Relaxed structures: Pnma SnS(100) on Cmcm Sr2Ta2O7(010)

4 cells of SnS(100) on 3 of Sr2Ta2O7(010), with [010] along [100]; the film is strained by −0.2% and −3.6% in the plane and +1.6% along its normal. The learned potential PET-MAD placed the film on the substrate, for up to three pairs of terminations. DFT then relaxed up to 6 Å on each side of the interface, with the rest of the substrate held and the rest of the film rigid, and the same atoms of each slab alone.

The interface (84 O, 32 S, 32 Sn, 24 Sr and 24 Ta atoms), relaxed in r2SCAN+rVV10:
196
Lattice="3.9549 0 0 0 17.068 0 0 0 61.44" pbc="T T F"
O 1.979 2.858 6.975
O 1.978 5.657 6.987
O 1.979 8.547 6.975
O 1.978 11.347 6.987
O 1.979 14.237 6.975
O 1.978 17.036 6.987
Sr 0 4.257 7.48
Sr 0 9.946 7.48
Sr 0 15.635 7.48
Ta 1.979 1.418 8.094
Ta 1.979 7.107 8.094
Ta 1.979 12.796 8.094
O 0 1.422 8.457
O 0 7.112 8.457
O 0 12.801 8.457
O 1.977 0.03 9.824
O 1.975 2.824 9.815
O 1.977 5.72 9.824
O 1.975 8.513 9.815
O 1.977 11.409 9.824
O 1.975 14.202 9.815
Ta 1.982 4.268 11.048
Ta 1.982 9.957 11.048
Ta 1.982 15.647 11.048
Sr 0.005 1.424 11.06
Sr 0.005 7.113 11.06
Sr 0.005 12.803 11.06
O 0 4.267 11.256
O 0 9.956 11.256
O 0 15.646 11.256
O 1.977 0 12.538
O 1.977 2.845 12.538
O 1.977 5.689 12.538
O 1.977 8.534 12.538
O 1.977 11.379 12.538
O 1.977 14.223 12.538
O 0 1.422 13.819
O 0 7.112 13.819
O 0 12.801 13.819
Ta 1.977 1.422 14.034
Sr 0 4.267 13.993
Ta 1.977 7.112 14.034
Sr 0 9.956 13.993
Ta 1.977 12.801 14.034
Sr 0 15.646 13.993
O 1.977 2.893 15.243
O 1.977 5.641 15.243
O 1.977 8.582 15.243
O 1.977 11.331 15.243
O 1.977 14.271 15.243
O 1.977 17.02 15.243
O 0 4.267 16.602
O 0 9.956 16.602
O 0 15.646 16.602
Ta 1.977 4.267 16.888
Ta 1.977 9.956 16.888
Ta 1.977 15.646 16.888
O 1.977 2.907 18.16
O 1.977 5.627 18.16
O 1.977 8.596 18.16
O 1.977 11.317 18.16
O 1.977 14.285 18.16
O 1.977 17.006 18.16
Sr 0 1.422 18.326
Sr 0 7.112 18.326
Sr 0 12.801 18.326
Sr 1.977 4.267 20.342
Sr 1.977 9.956 20.342
Sr 1.977 15.646 20.342
O 0 0.062 20.508
O 0 2.783 20.508
O 0 5.751 20.508
O 0 8.472 20.508
O 0 11.441 20.508
O 0 14.161 20.508
Ta 0 1.422 21.779
Ta 0 7.112 21.779
Ta 0 12.801 21.779
O 1.977 1.422 22.066
O 1.977 7.112 22.066
O 1.977 12.801 22.066
O 0 0.048 23.425
O 0 2.797 23.425
O 0 5.737 23.425
O 0 8.486 23.425
O 0 11.427 23.425
O 0 14.175 23.425
Ta 0 4.267 24.633
Ta 0 9.956 24.633
Ta 0 15.646 24.633
Sr 1.977 1.422 24.675
Sr 1.977 7.112 24.675
Sr 1.977 12.801 24.675
O 1.977 4.267 24.849
O 1.977 9.956 24.849
O 1.977 15.646 24.849
O 0 0 26.13
O 0 2.845 26.13
O 0 5.689 26.13
O 0 8.534 26.13
O 0 11.379 26.13
O 0 14.223 26.13
O 1.978 1.427 27.434
O 1.978 7.123 27.417
O 1.978 12.824 27.427
Ta 0 1.435 27.616
Sr 1.979 4.297 27.595
Ta 0.001 7.128 27.632
Sr 1.979 9.952 27.595
Ta 0 12.802 27.63
Sr 1.978 15.637 27.591
O 0 5.582 28.756
O 0 11.284 28.766
O 0 16.976 28.786
O 0 2.797 28.922
O 0 8.542 28.884
O 0 14.191 28.93
O 1.978 4.282 30.194
O 1.978 9.95 30.21
O 1.978 15.661 30.215
Ta 0 4.446 30.538
Ta 0 10.011 30.517
Ta 0 15.766 30.538
Sr 1.978 1.673 31.131
Sr 1.978 12.974 31.357
O 0 11.557 31.508
O 0 0.188 31.58
O 0 5.914 31.619
O 0 3.03 31.715
O 0 14.422 31.831
O 0.001 8.786 31.895
Sr 1.978 7.365 32.035
Sn 0.002 15.008 34.333
Sn 0.002 10.557 34.387
Sn 0.003 2.128 34.647
S 1.979 13.169 34.572
Sn 0.002 6.273 34.798
S 1.98 8.786 34.838
S 1.981 0.352 34.859
S 1.98 4.54 35.002
S 0 10.994 36.984
S 0 15.189 37.094
Sn 1.977 12.781 37.23
S 3.954 2.427 37.261
S 0.001 6.769 37.281
Sn 1.978 8.561 37.475
Sn 1.978 16.904 37.456
Sn 1.978 4.131 37.623
Sn 0.004 0.876 40.17
Sn 0.004 5.143 40.17
Sn 0.004 9.41 40.17
Sn 0.004 13.677 40.17
S 1.978 2.596 40.529
S 1.978 6.863 40.529
S 1.978 11.13 40.529
S 1.978 15.397 40.529
S 3.954 0.462 42.772
S 3.954 4.729 42.772
S 3.954 8.996 42.772
S 3.954 13.263 42.772
Sn 1.977 3.008 43.131
Sn 1.977 7.275 43.131
Sn 1.977 11.542 43.131
Sn 1.977 15.809 43.131
Sn 3.951 2.05 45.839
Sn 3.951 6.317 45.839
Sn 3.951 10.584 45.839
Sn 3.951 14.851 45.839
S 1.978 0.332 46.206
S 1.978 4.599 46.206
S 1.978 8.866 46.206
S 1.978 13.133 46.206
S 3.954 2.465 48.439
S 3.954 6.732 48.439
S 3.954 10.999 48.439
S 3.954 15.266 48.439
Sn 1.976 4.184 48.805
Sn 1.976 8.451 48.805
Sn 1.976 12.718 48.805
Sn 1.976 16.985 48.805
Sn 3.952 0.781 51.562
Sn 3.952 5.048 51.562
Sn 3.952 9.315 51.562
Sn 3.952 13.582 51.562
S 1.974 2.524 51.912
S 1.974 6.791 51.912
S 1.974 11.058 51.912
S 1.974 15.325 51.912
S 3.954 0.381 54.122
S 3.954 4.648 54.122
S 3.954 8.915 54.122
S 3.954 13.182 54.122
Sn 1.976 2.885 54.487
Sn 1.976 7.152 54.487
Sn 1.976 11.419 54.487
Sn 1.976 15.686 54.487

The strained slab of Pnma SnS(100) alone (32 S and 32 Sn atoms), relaxed in r2SCAN+rVV10:
64
Lattice="3.9549 0 0 0 17.068 0 0 0 33.6" pbc="T T F"
Sn 0.006 2.14 6.808
Sn 0.006 6.407 6.806
Sn 0.006 10.673 6.808
Sn 0.007 14.941 6.809
S 1.984 0.387 7.19
S 1.984 4.654 7.189
S 1.984 8.92 7.189
S 1.984 13.187 7.19
S 0.008 2.51 9.374
S 0.008 6.777 9.372
S 0.008 11.045 9.373
S 0.008 15.312 9.374
Sn 1.986 4.258 9.757
Sn 1.986 8.526 9.757
Sn 1.986 12.793 9.757
Sn 1.986 17.06 9.757
Sn 0.014 0.865 12.485
Sn 0.014 5.132 12.485
Sn 0.014 9.399 12.485
Sn 0.014 13.666 12.485
S 1.988 2.584 12.844
S 1.988 6.851 12.844
S 1.988 11.119 12.844
S 1.988 15.386 12.844
S 0.009 0.451 15.088
S 0.009 4.718 15.088
S 0.009 8.985 15.088
S 0.009 13.252 15.088
Sn 1.987 2.997 15.446
Sn 1.987 7.264 15.446
Sn 1.987 11.531 15.446
Sn 1.987 15.798 15.446
Sn 0.006 2.039 18.155
Sn 0.006 6.306 18.155
Sn 0.006 10.573 18.155
Sn 0.006 14.84 18.155
S 1.988 0.321 18.521
S 1.988 4.588 18.521
S 1.988 8.855 18.521
S 1.988 13.122 18.521
S 0.009 2.454 20.754
S 0.009 6.721 20.754
S 0.009 10.988 20.754
S 0.009 15.255 20.754
Sn 1.986 4.173 21.121
Sn 1.986 8.44 21.121
Sn 1.986 12.707 21.121
Sn 1.986 16.974 21.121
Sn 0.007 0.77 23.878
Sn 0.007 5.037 23.878
Sn 0.007 9.304 23.878
Sn 0.007 13.571 23.878
S 1.984 2.513 24.228
S 1.984 6.78 24.228
S 1.984 11.047 24.228
S 1.984 15.314 24.228
S 0.009 0.369 26.438
S 0.009 4.636 26.438
S 0.009 8.903 26.438
S 0.009 13.171 26.438
Sn 1.986 2.874 26.802
Sn 1.986 7.141 26.802
Sn 1.986 11.408 26.802
Sn 1.986 15.675 26.802
